Relaxed structures from a DFT study of La on Bi's site in BiSbTe3 (P2/m)

They can include metastable forms and reference structures, such as a clean host or a free molecule. Learned potentials proposed many of the starting structures, and made any amorphous part.

A periodic cell (Bi9LaSb10Te30), relaxed in r2SCAN+rVV10:
50
Lattice="-7.5259 8.6777 0.0044 5.0161 4.3389 10.3884 2.5098 8.6777 -10.3928" pbc="T T T"
Bi -2.551 13.019 -8.37
Sb 1.284 10.88 -8.347
Te 0.096 8.668 -6.698
Te 0.065 13.03 -6.705
Te -3.887 15.103 -6.616
Te 3.69 10.94 -6.544
Te -1.202 6.508 -3.765
Te -1.22 10.841 -3.781
Te 2.414 8.671 -3.707
Te -5.132 13.003 -3.687
Te 2.396 13.045 -3.69
Te -1.187 15.184 -3.749
Bi -2.495 8.668 -2.056
Bi -2.482 13.022 -2.057
Bi 4.992 12.987 -2.072
Sb 1.236 6.481 -1.985
Sb -6.297 10.839 -2.034
Sb 1.236 10.827 -2
Sb 1.261 15.175 -1.954
Bi -2.515 17.326 -2.038
Te 0.027 4.328 0.001
Te -3.782 6.5 -0.014
Te -0.008 8.675 -0.02
Te 3.742 10.847 -0.035
Te -3.733 10.86 -0.005
Te 0.014 13.028 -0.027
Te 7.485 12.986 -0.016
Te -3.762 15.175 -0.005
Te 3.78 15.189 -0.016
Te -0.011 17.364 -0.01
Sb -1.214 6.52 1.988
La -5.045 8.694 1.97
Bi 2.501 8.69 2.014
Sb 6.281 10.835 1.99
Sb -1.205 10.857 2
Bi 2.516 13.034 2.011
Sb -1.249 15.189 1.988
Bi 2.492 4.339 2.062
Te 5.074 8.635 3.681
Te -2.32 8.689 3.674
Te -2.41 12.995 3.697
Te 1.212 6.526 3.756
Te 1.245 10.864 3.752
Te 1.201 15.165 3.752
Te 3.808 6.506 6.613
Te -3.725 10.822 6.601
Te -0.055 8.676 6.707
Te -0.09 13.024 6.68
Bi 2.53 8.655 8.352
Sb -1.275 10.811 8.359

A periodic cell (Bi9LaSb10Te30, charge +2), relaxed in r2SCAN+rVV10:
50
Lattice="-7.5259 8.6777 0.0044 5.0161 4.3389 10.3884 2.5098 8.6777 -10.3928" pbc="T T T"
Bi -2.421 12.896 -8.49
Sb 1.211 10.739 -8.357
Te -0.111 8.663 -6.681
Te 0.106 12.968 -6.702
Te 3.539 10.077 -6.465
Te -3.947 15.897 -6.44
Te -1.155 6.495 -3.757
Te -1.186 10.876 -3.778
Te -1.183 15.254 -3.815
Te 2.394 12.973 -3.679
Te -5.118 13.096 -3.709
Te 2.306 8.698 -3.42
Bi 5.048 12.941 -2.182
Bi -2.443 8.675 -2.109
Sb -6.281 10.831 -2.085
Bi -2.483 13.072 -2.146
Bi -2.46 17.393 -2.067
Sb 1.205 15.195 -1.967
Sb 1.181 10.894 -1.855
Sb 1.181 6.44 -1.843
Te -3.692 6.374 -0.154
Te -3.653 10.962 -0.1
Te 0.004 4.226 0.046
Te -0.014 8.665 0.041
Te 3.761 10.9 0.028
Te -0.06 13.141 0.008
Te 0.001 17.374 0.036
Te 3.737 6.498 0.082
Te 3.738 15.199 0.055
La -4.808 8.661 1.611
Bi 2.617 4.462 1.926
Sb -1.152 6.459 2.02
Sb 6.166 10.967 2.038
Bi 2.36 13.007 2.033
Bi 2.489 8.742 2.082
Sb -1.215 10.863 2.051
Sb -1.192 15.271 2.051
Te -2.33 8.667 3.649
Te 5.113 8.733 3.728
Te -2.421 13.003 3.705
Te 1.253 6.477 3.765
Te 1.209 10.857 3.826
Te 1.213 15.258 3.787
Te 3.865 6.455 6.514
Te -3.722 10.803 6.543
Te -0.04 8.663 6.683
Te -0.062 13.003 6.654
Bi 2.588 8.587 8.244
Sb -1.195 10.812 8.341
Te 4.969 4.324 10.319

A periodic cell (Bi19LaSb20Te60), relaxed in r2SCAN+rVV10:
100
Lattice="10.0357 4.3389 -10.3972 -2.5098 13.0166 10.3928 12.5419 4.3389 10.384" pbc="T T T"
Te 7.581 4.344 -6.685
Te 11.166 6.572 -6.596
Te 6.342 6.514 -3.761
Te 13.867 6.51 -3.762
Te 9.964 4.334 -3.696
Te 9.953 8.705 -3.672
Bi 5.046 4.36 -2.051
Sb 8.775 6.511 -1.99
Sb 16.298 6.501 -1.987
Bi 12.554 8.682 -2.032
Sb 8.766 10.838 -1.977
Te 3.769 2.179 -0.004
Te 7.535 4.347 -0.011
Te 3.761 6.505 0.003
Te 11.293 6.509 -0.015
Te 7.522 8.675 0.004
Te 15.047 8.676 -0.002
Te 22.569 8.677 -0.016
Te 11.287 10.846 0.003
Te 18.809 10.839 -0.018
Te 7.527 13.026 0.028
Te 15.045 12.998 -0.007
Te 11.293 15.175 -0.01
Bi 10.034 4.345 2.021
Sb 6.28 6.497 1.991
Sb 13.812 6.517 1.99
Bi 2.496 8.677 2.033
Bi 10.023 8.67 2.025
Bi 17.548 8.678 2.023
Sb 6.279 10.837 1.996
Sb 13.804 10.853 1.989
Sb 21.33 10.864 2.03
Bi 17.544 13.007 2.014
Sb 6.28 15.16 2.032
Sb 13.837 15.19 2.02
La 10.026 17.353 1.972
Bi 2.48 4.341 2.061
Bi 10.005 13.009 2.06
Te 5.086 4.337 3.697
Te 16.234 6.511 3.749
Te 5.081 8.671 3.69
Te 12.606 8.679 3.687
Te 16.232 10.849 3.749
Te 5.048 13 3.693
Te 12.612 13.02 3.701
Te 20.107 13.039 3.682
Te 16.266 15.174 3.749
Te 12.705 17.357 3.705
Te 1.184 6.532 3.761
Te 8.711 6.504 3.75
Te 8.709 10.822 3.757
Te 8.658 15.124 3.803
Te 3.835 6.503 6.632
Te 11.359 6.507 6.624
Te 3.835 10.842 6.636
Te 11.358 10.84 6.634
Te 3.834 15.177 6.632
Te 11.36 15.181 6.626
Te 18.881 15.183 6.643
Te 7.456 4.329 6.701
Te -0.076 8.671 6.705
Te 7.461 8.67 6.708
Te 14.981 8.677 6.688
Te 7.446 12.984 6.719
Te 14.983 13.008 6.697
Te 15.012 17.35 6.723
Bi 10.025 4.333 8.337
Bi 2.53 8.654 8.34
Bi 2.53 13.013 8.345
Bi 10.048 17.36 8.344
Sb 6.267 6.512 8.416
Sb 13.78 6.516 8.365
Bi 10.047 8.678 8.363
Sb -1.276 10.832 8.385
Sb 6.265 10.842 8.411
Sb 13.782 10.848 8.4
Bi 10.048 13.016 8.355
Bi 17.566 13.017 8.358
Sb 6.267 15.182 8.401
Sb 13.788 15.187 8.389
Bi 17.573 17.349 8.378
Te 12.541 8.676 10.395
Te 8.781 10.844 10.388
Te 5.017 13.014 10.395
Te 12.54 13.015 10.387
Te 8.781 15.185 10.383
Te 16.304 15.184 10.388
Te 12.532 17.351 10.382
Te 16.294 19.527 10.385
Sb 11.299 10.854 12.382
Bi 7.523 13.017 12.417
Sb 3.804 15.178 12.411
Sb 11.298 15.187 12.387
Bi 15.025 17.352 12.41
Te 10.099 13.023 14.081
Te 6.234 15.204 14.144
Te 13.722 15.189 14.142
Te 10.102 17.36 14.078
Te 8.849 15.168 17.024
Te 12.475 17.348 17.082

A periodic cell (Bi9LaSb10Te30), relaxed in HSE06:
50
Lattice="-7.5259 8.6777 0.0044 5.0161 4.3389 10.3884 2.5098 8.6777 -10.3928" pbc="T T T"
Bi -2.554 13.021 -8.382
Sb 1.281 10.892 -8.346
Te 0.097 8.673 -6.73
Te 0.056 13.035 -6.737
Te -3.897 15.095 -6.659
Te 3.67 10.951 -6.584
Te -1.199 6.506 -3.732
Te 2.413 8.674 -3.675
Te -1.215 10.835 -3.743
Te -5.139 12.996 -3.658
Te 2.401 13.04 -3.662
Te -1.185 15.177 -3.706
Bi 4.994 12.985 -2.058
Sb 1.235 6.478 -1.983
Bi -2.494 8.665 -2.044
Sb -6.293 10.833 -2.028
Sb 1.241 10.824 -1.996
Bi -2.48 13.015 -2.047
Bi -2.515 17.323 -2.027
Sb 1.264 15.166 -1.948
Te 0.026 4.33 -0.005
Te -3.785 6.503 -0.008
Te -0.006 8.676 -0.022
Te 3.738 10.846 -0.039
Te -3.735 10.853 0.005
Te 0.015 13.029 -0.037
Te 7.491 12.983 -0.002
Te -3.76 15.178 -0.011
Te 3.769 15.185 -0.022
Te -0.011 17.362 -0.005
Bi 2.489 4.342 2.045
Sb -1.21 6.527 1.989
La -5.042 8.694 1.966
Bi 2.506 8.693 2.002
Sb 6.282 10.843 1.988
Sb -1.205 10.865 2.002
Bi 2.514 13.035 1.999
Sb -1.253 15.191 1.988
Te -2.302 8.697 3.64
Te 1.214 6.528 3.712
Te 5.073 8.631 3.651
Te 1.249 10.868 3.714
Te -2.412 12.991 3.665
Te 1.195 15.163 3.71
Te 3.817 6.505 6.648
Te -3.721 10.824 6.642
Te -0.055 8.682 6.743
Te -0.09 13.026 6.709
Bi 2.529 8.649 8.36
Sb -1.273 10.813 8.364

A periodic cell (Bi9LaSb10Te30, charge +2), relaxed in HSE06:
50
Lattice="-7.5259 8.6777 0.0044 5.0161 4.3389 10.3884 2.5098 8.6777 -10.3928" pbc="T T T"
Bi -2.403 12.865 -8.514
Sb 1.202 10.731 -8.361
Te -0.118 8.659 -6.713
Te 0.113 12.957 -6.735
Te 3.507 10.06 -6.479
Te -3.992 15.947 -6.469
Te -1.179 15.264 -3.779
Te -1.144 6.496 -3.738
Te -1.172 10.87 -3.745
Te -5.131 13.076 -3.672
Te 2.387 12.979 -3.631
Te 2.317 8.694 -3.392
Bi 5.053 12.929 -2.179
Bi -2.44 8.669 -2.099
Sb -6.282 10.82 -2.076
Bi -2.486 13.062 -2.144
Bi -2.451 17.395 -2.059
Sb 1.194 15.193 -1.96
Sb 1.191 10.883 -1.862
Sb 1.183 6.44 -1.846
Te -3.706 6.381 -0.145
Te -3.655 10.956 -0.09
Te 7.48 13.005 -0.065
Te 0.004 4.223 0.038
Te -0.008 8.662 0.036
Te 3.764 10.894 0.029
Te -0.058 13.141 -0.003
Te 0.006 17.37 0.037
Te 3.73 6.495 0.081
Te 3.739 15.201 0.057
La -4.824 8.668 1.615
Bi 2.637 4.49 1.905
Sb -1.139 6.458 2.022
Sb 6.147 10.978 2.03
Bi 2.355 13 2.02
Sb -1.187 15.284 2.044
Bi 2.492 8.754 2.071
Sb -1.215 10.87 2.061
Te -2.325 8.666 3.615
Te 1.26 6.497 3.73
Te 5.11 8.739 3.708
Te -2.41 13.012 3.684
Te 1.213 15.241 3.748
Te 1.202 10.862 3.8
Te 3.873 6.446 6.539
Te -3.72 10.793 6.582
Te -0.039 8.678 6.71
Te -0.068 12.998 6.676
Bi 2.594 8.595 8.246
Sb -1.183 10.811 8.347

A periodic cell (Bi9LaSb10Te30), relaxed in DD-RSH-CAM:
50
Lattice="-7.5259 8.6777 0.0044 5.0161 4.3389 10.3884 2.5098 8.6777 -10.3928" pbc="T T T"
Bi -2.55 13.023 -8.371
Sb 1.286 10.884 -8.342
Te 0.098 8.668 -6.706
Te 0.059 13.028 -6.714
Te -3.89 15.102 -6.633
Te 3.686 10.941 -6.549
Te -1.203 6.508 -3.761
Te -1.22 10.835 -3.772
Te 2.412 8.677 -3.699
Te -5.141 12.999 -3.682
Te 2.397 13.043 -3.687
Te -1.187 15.178 -3.733
Bi -2.498 8.666 -2.054
Bi -2.485 13.015 -2.06
Bi 4.992 12.988 -2.071
Sb 1.235 6.481 -1.989
Sb -6.296 10.836 -2.032
Sb 1.238 10.828 -2.002
Sb 1.263 15.17 -1.954
Bi -2.516 17.324 -2.04
Te 0.027 4.33 -0.002
Te -3.787 6.502 -0.011
Te -0.007 8.676 -0.02
Te 3.739 10.847 -0.036
Te -3.735 10.855 0.001
Te 0.014 13.027 -0.034
Te 7.49 12.982 -0.008
Te -3.761 15.176 -0.008
Te 3.771 15.187 -0.017
Te -0.01 17.362 -0.004
Sb -1.212 6.523 1.993
La -5.044 8.695 1.98
Bi 2.506 8.692 2.015
Sb 6.283 10.84 1.993
Sb -1.205 10.864 2.004
Bi 2.516 13.034 2.011
Sb -1.251 15.188 1.993
Bi 2.492 4.338 2.059
Te 1.216 6.526 3.742
Te 5.076 8.631 3.675
Te -2.311 8.696 3.656
Te 1.25 10.867 3.742
Te -2.409 12.989 3.69
Te 1.201 15.164 3.739
Te 3.813 6.506 6.618
Te -3.726 10.824 6.611
Te -0.055 8.68 6.721
Te -0.092 13.03 6.685
Bi 2.528 8.651 8.35
Sb -1.273 10.815 8.359

A periodic cell (Bi9LaSb10Te30, charge +2), relaxed in DD-RSH-CAM:
50
Lattice="-7.5259 8.6777 0.0044 5.0161 4.3389 10.3884 2.5098 8.6777 -10.3928" pbc="T T T"
Bi -2.412 12.885 -8.494
Sb 1.207 10.735 -8.357
Te -0.104 8.657 -6.69
Te 0.11 12.961 -6.712
Te 3.517 10.062 -6.456
Te -3.968 15.928 -6.443
Te -1.149 6.496 -3.76
Te -1.181 10.873 -3.774
Te -1.182 15.263 -3.81
Te 2.382 12.973 -3.658
Te -5.134 13.087 -3.696
Te 2.312 8.702 -3.424
Bi 5.048 12.936 -2.192
Bi -2.487 13.07 -2.156
Bi -2.445 8.671 -2.111
Sb -6.283 10.822 -2.084
Bi -2.458 17.391 -2.068
Sb 1.198 15.195 -1.967
Sb 1.186 10.885 -1.859
Sb 1.184 6.445 -1.847
Te -3.702 6.375 -0.154
Te -3.654 10.959 -0.095
Te 0.003 4.224 0.041
Te -0.011 8.663 0.04
Te 3.765 10.898 0.027
Te -0.061 13.14 0.002
Te 0.003 17.37 0.035
Te 3.732 6.498 0.084
Te 3.738 15.2 0.059
La -4.814 8.661 1.62
Bi 2.627 4.474 1.922
Sb -1.145 6.456 2.027
Sb 6.162 10.972 2.036
Bi 2.364 13.005 2.034
Bi 2.495 8.749 2.083
Sb -1.214 10.868 2.064
Sb -1.191 15.278 2.052
Te -2.328 8.664 3.64
Te 5.117 8.738 3.731
Te -2.414 13.007 3.709
Te 1.261 6.49 3.759
Te 1.206 10.859 3.828
Te 1.217 15.249 3.779
Te 3.873 6.45 6.507
Te -3.721 10.793 6.554
Te -0.039 8.675 6.689
Te -0.073 13.002 6.651
Bi 2.59 8.586 8.236
Sb -1.191 10.814 8.341
Te 4.969 4.328 10.322
